Relaxed structures from a DFT study of amorphous Ti54B36N10; melt-quenched

They can include metastable forms, forms that only their symmetry keeps from distorting, and reference structures, such as a clean host or a free molecule. Many lattices were held, and may come from another functional. Learned potentials proposed many of the starting structures, and made any amorphous part.

A cell of the glass (50 B, 14 N and 76 Ti atoms), relaxed in PBEsol with its volume free:
140
Lattice="11.6327 0 0 0 11.6327 0 0 0 11.6327" pbc="T T T"
Ti 10.202 3.749 0.103
Ti 1.807 0.799 0.211
Ti 4.114 5.407 0.175
B 3.293 7.576 0.157
B 5.017 7.581 0.235
B 1.635 10.099 0.26
Ti 9.231 10.317 0.307
B 9.494 7.708 0.38
N 0.183 4.851 0.638
B 2.309 8.668 1.064
B 0.392 10.866 1.126
Ti 10.633 0.99 1.287
Ti 1.635 6.26 1.265
B 8.426 6.676 1.374
B 2.686 2.582 1.498
Ti 7.879 4.255 1.514
Ti 0.052 8.62 1.499
B 8.298 0.456 1.593
B 8.677 2.126 1.926
Ti 4.804 3.543 1.915
B 2.685 4.327 1.946
Ti 10.447 5.73 1.922
Ti 6.498 1.704 1.978
Ti 0.539 3.302 1.999
Ti 6.238 6.523 1.951
Ti 4.012 0.757 2.125
Ti 4.301 8.391 2.349
Ti 6.757 10.486 2.354
B 1.803 1.369 2.523
B 9.877 3.145 2.523
Ti 2.252 10.565 2.464
B 9.027 10.828 2.508
Ti 8.846 8.525 2.575
N 0.334 6.869 2.67
N 5.643 0.361 3.238
B 6.286 4.666 3.171
Ti 11.109 10.622 3.214
Ti 1.751 8.064 3.486
Ti 8.324 5.885 3.644
Ti 1.098 5.275 3.747
Ti 3.805 5.653 3.676
Ti 2.753 3.02 3.831
N 5.141 7.133 3.782
Ti 9.196 1.044 3.88
N 3.198 9.378 3.859
B 2.653 0.764 3.986
Ti 7.514 3.083 4.109
B 6.775 0.364 4.179
B 5.197 3.807 4.164
Ti 10.819 7.103 4.274
Ti 6.658 8.297 4.306
Ti 4.649 10.62 4.395
Ti 0.413 1.467 4.527
Ti 10.467 4.07 4.58
B 10.123 9.179 4.563
Ti 4.953 1.607 4.796
B 8.88 8.065 4.772
Ti 8.242 10.336 4.829
B 0.123 9.141 4.855
Ti 1.95 10.44 5.231
Ti 6.018 5.731 5.301
B 2.21 6.711 5.33
Ti 3.96 8.137 5.268
B 7.446 1.263 5.448
B 2.4 4.991 5.514
B 1.234 3.659 5.589
B 0.948 7.889 5.601
B 8.432 4.225 5.675
Ti 10.64 11.002 5.979
Ti 4.131 3.736 6.102
Ti 8.538 6.364 6.136
N 0.874 0.149 6.212
B 8.111 8.489 6.212
Ti 2.319 1.625 6.304
B 3.959 0.091 6.391
B 8.488 0.279 6.465
Ti 0.375 5.801 6.516
Ti 9.285 2.336 6.617
B 9.891 4.58 6.676
Ti 10.491 8.384 6.809
B 4.217 10.085 6.798
Ti 6.115 11.566 6.813
Ti 6.602 3.083 6.979
B 2.126 4.203 7.092
Ti 3.716 6.161 7.066
Ti 6.059 8.435 7.056
B 4.488 1.65 7.206
N 5.397 4.868 7.179
B 8.322 4.508 7.386
Ti 1.858 7.954 7.645
Ti 0.038 3.483 7.748
Ti 8.275 10.079 7.733
Ti 0.158 0.929 7.838
B 8.211 7.767 7.822
B 3.962 8.741 7.848
B 7.71 1.068 7.914
Ti 1.394 10.38 7.933
B 10.656 10.208 8.251
Ti 9.795 5.916 8.443
N 10.288 2.15 8.466
Ti 6.701 5.887 8.457
B 11.615 7.201 8.687
B 0.009 8.908 8.739
Ti 3.602 0.075 8.815
Ti 2.369 2.459 8.914
Ti 4.426 4.239 8.884
Ti 9.485 0.366 9.043
Ti 1.62 5.486 8.991
B 7.243 8.475 9.081
Ti 5.545 10.042 9.143
Ti 5.887 1.526 9.189
Ti 8.784 3.403 9.224
B 7.324 11.515 9.203
B 3.146 9.401 9.296
B 1.444 0.444 9.623
N 0.861 3.677 9.621
Ti 9.559 8.462 9.6
Ti 4.259 7.368 9.677
B 7.712 9.974 9.976
N 10.04 4.863 10.053
N 5.315 5.544 10.062
Ti 11.384 2.006 10.209
B 2.095 10.55 10.214
N 4.869 0.05 10.375
Ti 1.434 8.304 10.458
Ti 11.472 10.668 10.488
B 2.436 6.363 10.831
Ti 6.261 3.837 10.865
Ti 8.363 5.834 10.937
Ti 11.195 6.245 10.889
N 10.057 0.461 10.979
B 6.073 6.394 11.035
N 8.182 3.738 11.22
Ti 8.384 1.651 11.284
Ti 4.245 1.857 11.293
Ti 1.845 3.918 11.347
B 10.773 8.615 11.287
Ti 6.52 11.405 11.42
Ti 7.069 8.455 11.549
Ti 3.93 9.969 11.457

A cell of the glass (50 B, 14 N and 76 Ti atoms), relaxed in PBEsol with its volume free:
140
Lattice="11.6039 0 0 0 11.6039 0 0 0 11.6039" pbc="T T T"
B 11.001 3.132 0.012
Ti 11.035 5.347 0.079
B 8.651 10.924 0.238
Ti 6.366 3.669 0.393
N 2.544 0.39 0.455
N 11.589 0.041 0.568
B 7.329 8.258 0.622
Ti 5.659 6.736 0.901
B 6.344 1.271 0.97
Ti 3.881 1.851 1.022
B 4.075 4.25 1.009
Ti 10.169 1.333 1.259
B 8.221 9.535 1.312
Ti 10.192 7.72 1.501
Ti 10.441 10.304 1.548
Ti 3.535 10.586 1.454
B 7.708 2.181 1.643
B 0.736 6.344 1.591
Ti 9.348 3.856 1.655
Ti 3.015 6.156 1.661
B 5.409 0.085 1.842
B 7.561 5.204 1.908
B 3.899 8.292 1.877
Ti 1.517 8.702 1.949
Ti 0.534 3.457 2.03
Ti 1.293 0.436 2.125
Ti 5.865 9.356 2.21
B 9.114 5.952 2.335
Ti 7.637 11.552 2.348
B 10.913 5.612 2.397
B 7.291 3.619 2.544
Ti 5.423 4.953 2.775
Ti 5.702 2.132 2.868
Ti 7.368 7.263 2.893
B 0.18 7.285 2.957
B 9.65 0.183 3.28
Ti 3.16 3.531 3.35
B 3.646 9.336 3.276
B 11.012 8.714 3.445
B 2.304 10.345 3.391
B 10.846 1.449 3.547
Ti 8.774 9.205 3.686
Ti 8.508 2.062 3.79
Ti 4.1 0.232 3.906
B 3.426 5.635 3.865
Ti 1.243 5.686 3.881
N 1.26 3.675 3.983
Ti 4.568 7.478 3.972
N 6.146 6.177 4.234
Ti 11.414 10.828 4.188
Ti 10.806 3.735 4.293
Ti 7.867 4.985 4.277
Ti 10.214 6.593 4.354
B 6.674 0.722 4.485
Ti 1.228 1.783 4.563
Ti 1.399 8.544 4.703
B 1.973 11.227 4.761
Ti 6.076 9.773 4.941
Ti 6.174 2.904 5.071
Ti 8.483 11.124 5.316
Ti 4.845 4.963 5.41
B 8.566 7.564 5.425
N 11.459 5.358 5.45
B 2.764 0.606 5.92
Ti 10.221 1.385 5.864
B 8.345 3.161 5.879
N 4.85 8.295 5.854
B 7.688 1.551 5.96
Ti 1.623 4.307 6.006
Ti 6.489 7.038 6.018
Ti 10.421 8.891 5.954
B 8.008 9.058 6.014
Ti 3.524 9.899 6.006
N 10.526 10.95 5.988
B 8.513 6.031 6.229
Ti 5.49 0.487 6.437
B 7.416 4.642 6.41
Ti 3.19 6.952 6.508
B 1.575 1.653 6.721
Ti 3.705 2.812 6.69
Ti 10.06 4.51 6.717
Ti 0.359 6.807 6.694
B 0.108 2.729 6.794
Ti 0.889 10.889 6.798
N 3.465 4.926 6.919
B 1.662 8.681 6.988
B 7.794 0.571 7.372
Ti 6.525 2.921 7.667
N 10.523 7.804 7.712
B 1.571 2.936 7.832
Ti 8.587 7.828 7.835
Ti 9.714 10.757 7.838
Ti 5.079 8.369 7.851
N 4.806 1.801 7.973
Ti 5.09 5.516 8.138
N 6.563 7.024 8.117
Ti 7.122 10.086 8.055
B 4.674 10.603 8.126
Ti 3.021 0.733 8.206
Ti 9.192 2.326 8.329
B 1.819 7.45 8.349
Ti 0.141 1.267 8.537
Ti 7.864 5.445 8.499
Ti 2.251 5.143 8.639
N 9.682 4.41 8.711
N 11.477 10.898 8.668
Ti 2.833 9.425 8.83
B 8.34 0.388 8.956
Ti 6.067 0.588 9.099
Ti 10.675 6.243 9.084
B 3.374 7.111 9.083
Ti 0.023 8.901 9.051
B 1.283 10.989 9.205
Ti 11.528 3.691 9.308
B 2.015 2.719 9.446
B 5.194 9.878 9.597
Ti 4.336 2.817 9.742
B 6.144 4.195 9.65
B 6.664 2.636 10.006
N 0.757 5.315 10.112
Ti 6.541 7.754 10.054
B 8.164 10.892 10.131
B 10.408 2 10.439
Ti 8.834 3.859 10.503
B 6.615 5.522 10.545
Ti 10.501 11.292 10.473
Ti 3.804 11.487 10.549
Ti 4.257 5.559 10.694
Ti 1.446 7.132 10.722
Ti 8.995 8.919 10.749
B 10.64 7.449 10.885
B 5.686 1.505 11.041
Ti 8.075 1.349 11.093
Ti 1.065 1.522 11.138
Ti 3.993 8.562 11.197
Ti 1.981 4.186 11.388
B 11.263 8.921 11.389
Ti 1.405 10.287 11.402
Ti 6.376 10.575 11.522
Ti 8.421 6.292 11.581

A cell of the glass (50 B, 14 N and 76 Ti atoms), relaxed in PBEsol with its volume free:
140
Lattice="11.6328 0 0 0 11.6328 0 0 0 11.6328" pbc="T T T"
Ti 6.672 10.879 0.085
B 7.772 1.374 0.157
Ti 3.44 3.203 0.248
Ti 9.565 11.448 0.26
Ti 10.182 8.4 0.453
B 2.064 1.22 0.585
Ti 2.725 6.563 0.57
N 8.461 9.753 0.61
Ti 0.619 10.9 0.657
Ti 6.415 4.081 0.769
B 5.806 6.561 0.784
Ti 9.325 5.357 0.925
Ti 3.728 11.216 1.021
B 5.255 9.643 1.116
B 10.835 3.736 1.357
Ti 7.191 8.386 1.406
N 2.229 9.909 1.505
B 7.603 0.501 1.6
Ti 0.159 1.836 1.618
B 7.19 6.079 1.568
Ti 0.177 6.144 1.837
B 2.108 4.855 1.867
Ti 8.918 2.215 2.014
N 4.707 3.369 1.965
B 10.792 9.995 2.019
Ti 5.712 1.691 2.111
Ti 4.254 5.317 2.12
B 10.646 0.077 2.215
B 0.799 3.878 2.266
Ti 3.716 8.566 2.329
Ti 2.894 2.471 2.669
B 8.341 6.752 2.7
Ti 1.074 8.703 2.651
Ti 8.668 10.421 2.659
B 2.318 6.621 2.856
B 9.801 5.994 3.019
Ti 1.785 11.475 2.992
Ti 10.225 8.134 3.121
Ti 5.863 10.513 3.058
B 3.935 0.459 3.196
B 7.436 0.642 3.249
Ti 7.885 4.574 3.155
N 7.044 9.013 3.387
Ti 10.573 4.071 3.544
Ti 6.163 6.845 3.543
B 0.796 2.78 3.668
B 3.77 6.692 3.8
B 8.117 8.162 3.815
N 8.994 3.005 3.936
Ti 5.102 3.806 4.039
Ti 11.208 10.596 4.124
Ti 10.055 1.293 4.234
Ti 2.146 4.831 4.237
Ti 7.199 2.441 4.534
B 3.001 1.037 4.627
Ti 11.491 6.383 4.567
B 4.401 7.999 4.65
B 2.101 2.583 4.701
B 1.522 9.781 4.73
Ti 3.711 10.279 4.819
N 9.49 10.951 4.879
Ti 5.187 0.961 4.957
Ti 8.726 6.331 5.029
B 0.226 8.646 4.968
B 6.826 5.049 5.061
N 5.723 10.605 5.131
Ti 2.242 7.575 5.22
Ti 7.628 11.252 5.222
N 10.315 4.915 5.449
Ti 0.926 0.96 5.708
Ti 4.719 5.922 5.743
Ti 6.388 8.624 5.653
Ti 9.76 8.976 5.792
Ti 0.403 3.708 5.937
Ti 9.211 3.344 6.012
N 10.81 2.042 6.056
B 5.461 2.828 6.124
B 6.813 3.913 6.394
B 0.219 7.605 6.44
Ti 3.219 3.078 6.468
B 1.007 5.982 6.466
B 2.578 5.42 6.577
Ti 9.901 0.344 6.767
Ti 3.838 8.735 6.976
Ti 0.659 9.922 7.015
Ti 7.148 1.619 7.091
N 5.408 7.351 7.101
B 8.663 7.494 7.149
Ti 5.549 10.885 7.11
Ti 2.98 0.065 7.163
B 4.86 1.569 7.196
Ti 10.496 5.865 7.185
Ti 6.916 6.07 7.383
N 10.261 10.027 7.509
N 8.923 2.044 7.823
B 1.536 2.091 7.769
Ti 8.223 9.949 7.805
B 0.654 0.607 8.036
Ti 10.855 2.5 8.197
Ti 5.471 3.709 8.226
Ti 1.691 7.372 8.2
Ti 4.047 6.235 8.275
Ti 1.372 4.37 8.517
Ti 8.244 3.846 8.636
B 8.824 6.349 8.575
Ti 10.417 8.254 8.609
B 2.433 9.595 8.599
B 5.533 0.86 8.662
Ti 5.947 8.568 8.659
B 8.062 7.831 8.753
Ti 3.489 2.005 9.077
B 3.642 8.509 9.238
B 0.835 9.204 9.232
Ti 10.702 11.038 9.249
B 6.481 11.049 9.261
Ti 8.3 0.873 9.478
B 3.478 4.222 9.57
Ti 4.274 10.752 9.722
Ti 1.74 11.266 9.84
N 11.495 3.584 9.858
Ti 10.28 5.266 9.897
B 2.512 5.609 10.036
B 6.585 4.034 10.189
B 3.097 7.188 10.154
Ti 0.89 1.875 10.272
B 4.874 3.53 10.319
Ti 8.206 9.449 10.287
Ti 7.381 6.411 10.546
Ti 4.817 5.631 10.648
Ti 0.654 7.078 10.568
B 11.576 9.419 10.628
Ti 5.674 1.56 10.733
B 7.674 2.766 10.795
B 8.298 4.364 10.814
B 3.265 1.004 10.995
Ti 9.932 2.754 11.063
Ti 4.921 8.254 11.145
Ti 2.279 9.048 11.203
Ti 0.747 4.421 11.527
N 10.855 6.27 11.627
